Relaxed structures: Si0.78125Ge0.125Sn0.09375/Si0.46875Ge0.53125 on Si0.78125Ge0.125Sn0.09375(001)

Each layer is strained to the substrate's lattice, and an alloy is one quasirandom cell.

Bulk Si0.78125Ge0.125Sn0.09375, strained in its (001) plane (4 Ge, 25 Si and 3 Sn atoms), relaxed in r2SCAN+rVV10:
32
Lattice="7.8659 0 0 0 7.8659 0 0 0 11.101" pbc="T T T"
Si 4.1 0.018 0.584
Si 7.703 0.013 0.594
Ge 3.974 3.929 0.687
Si 7.82 3.935 0.695
Sn 1.97 7.786 1.937
Si 1.943 4.011 1.988
Si 5.901 0.024 2.098
Si 5.918 3.915 2.128
Si 5.903 1.963 3.471
Ge 1.988 5.8 3.54
Si 5.883 5.905 3.451
Sn 1.953 2.057 3.574
Si 4.084 1.95 4.931
Si 3.978 5.902 4.879
Ge 7.822 5.883 4.908
Si 7.703 1.971 4.961
Si 3.977 0.001 6.251
Si 7.825 0.025 6.275
Ge 3.995 3.924 6.275
Si 7.811 3.898 6.296
Si 1.968 0.118 7.533
Si 1.948 3.817 7.565
Si 5.924 3.941 7.688
Si 5.901 7.854 7.667
Si 1.964 1.958 9.014
Si 5.904 1.981 8.996
Sn 1.956 5.911 9.025
Si 5.907 5.884 8.995
Si 3.961 1.966 10.346
Si 7.838 1.985 10.376
Si 4.086 5.91 10.429
Si 7.707 5.889 10.459

Bulk Si0.46875Ge0.53125, strained in its (001) plane (17 Ge and 15 Si atoms), relaxed in r2SCAN+rVV10:
32
Lattice="7.8659 0 0 0 7.8659 0 0 0 11.0515" pbc="T T T"
Ge 3.968 0.012 0.655
Ge 7.831 0.014 0.715
Ge 0.026 3.92 0.715
Ge 3.906 3.922 0.656
Ge 1.983 0.004 2.078
Si 5.881 0.03 2.099
Si 1.983 3.928 2.078
Ge 5.882 3.903 2.099
Si 5.868 1.938 3.475
Ge 1.997 1.997 3.475
Ge 1.997 5.868 3.477
Ge 5.869 5.93 3.477
Si 3.958 1.965 4.854
Ge 7.839 1.965 4.855
Ge 0 5.899 4.892
Si 3.934 5.899 4.887
Si 0.025 0.012 6.249
Si 3.909 0.011 6.195
Si 3.966 3.921 6.195
Si 7.834 3.92 6.249
Si 1.982 0.031 7.571
Ge 5.885 0.026 7.577
Ge 1.982 3.902 7.571
Si 5.884 3.906 7.577
Si 1.997 1.939 8.956
Si 5.87 1.994 8.957
Ge 1.998 5.93 8.957
Ge 5.868 5.869 8.958
Ge 0 1.967 10.305
Si 3.933 1.967 10.307
Si 3.937 5.9 10.356
Ge 7.862 5.9 10.358

A superlattice of the two layers (35 Ge, 56 Si and 5 Sn atoms), relaxed in r2SCAN:
96
Lattice="7.8659 0 0 0 7.8659 0 0 0 33.2289" pbc="T T T"
Si 4.088 7.862 0.598
Si 7.719 7.855 0.638
Ge 3.972 3.954 0.711
Si 7.828 3.961 0.759
Si 1.953 4.013 2.026
Sn 1.978 7.79 1.977
Si 5.895 7.856 2.104
Si 5.912 3.947 2.153
Si 5.899 1.959 3.458
Si 5.878 5.908 3.491
Sn 1.958 2.062 3.609
Ge 1.993 5.801 3.569
Si 4.097 1.949 4.941
Si 3.977 5.903 4.907
Ge 7.824 5.884 4.928
Si 7.692 1.971 4.963
Si 3.979 0.004 6.262
Si 7.823 0.029 6.281
Ge 3.999 3.921 6.286
Si 7.808 3.895 6.302
Si 1.967 0.121 7.532
Si 1.947 3.813 7.566
Si 5.927 3.94 7.692
Si 5.903 7.855 7.669
Si 1.963 1.956 9.008
Si 5.906 1.979 8.992
Sn 1.955 5.912 9.018
Si 5.908 5.885 8.99
Si 3.961 1.964 10.33
Si 7.839 1.981 10.362
Si 4.089 5.91 10.418
Si 7.705 5.891 10.45
Si 4.106 0.021 11.667
Si 7.699 0.016 11.684
Ge 3.974 3.923 11.766
Si 7.821 3.93 11.771
Sn 1.974 7.782 13.009
Si 1.941 4.009 13.057
Si 5.897 0.035 13.187
Si 5.922 3.901 13.197
Si 5.88 5.893 14.494
Si 5.903 1.973 14.578
Sn 1.954 2.057 14.638
Ge 1.989 5.794 14.606
Si 3.992 5.87 15.919
Ge 7.806 5.878 15.941
Si 4.064 1.98 16.018
Si 7.727 1.974 16.044
Ge 3.991 7.837 17.319
Ge 3.971 3.948 17.363
Ge 7.83 3.922 17.409
Ge 7.807 7.865 17.376
Si 1.98 3.932 18.71
Ge 1.982 7.859 18.716
Si 5.881 7.862 18.791
Ge 5.884 3.93 18.853
Ge 1.998 1.995 20.113
Ge 1.993 5.864 20.128
Si 5.866 1.923 20.152
Ge 5.871 5.941 20.206
Si 3.949 1.96 21.514
Ge 7.846 1.959 21.513
Ge 0.016 5.901 21.573
Si 3.916 5.901 21.562
Si 0.031 0.015 22.914
Si 3.899 0.012 22.859
Si 3.959 3.917 22.854
Si 7.839 3.914 22.909
Si 1.981 0.033 24.23
Ge 5.883 0.027 24.231
Ge 1.982 3.9 24.229
Si 5.883 3.905 24.229
Si 1.997 1.936 25.601
Si 5.869 1.996 25.608
Ge 1.997 5.934 25.605
Ge 5.868 5.868 25.612
Ge 0.008 1.967 26.945
Si 3.925 1.965 26.947
Ge 0.002 5.904 27.007
Si 3.93 5.905 27.004
Ge 3.883 3.918 28.338
Ge 3.963 0.02 28.357
Ge 7.834 0.023 28.409
Ge 0.048 3.916 28.4
Ge 5.88 3.892 29.724
Ge 1.978 0.013 29.786
Si 5.885 0.044 29.787
Si 1.985 3.927 29.802
Si 5.872 1.977 31.143
Ge 5.866 5.897 31.083
Ge 1.994 1.992 31.213
Ge 1.995 5.882 31.193
Si 3.993 1.973 32.548
Si 3.988 5.909 32.53
Ge 7.806 5.879 32.54
Ge 7.805 2.001 32.57
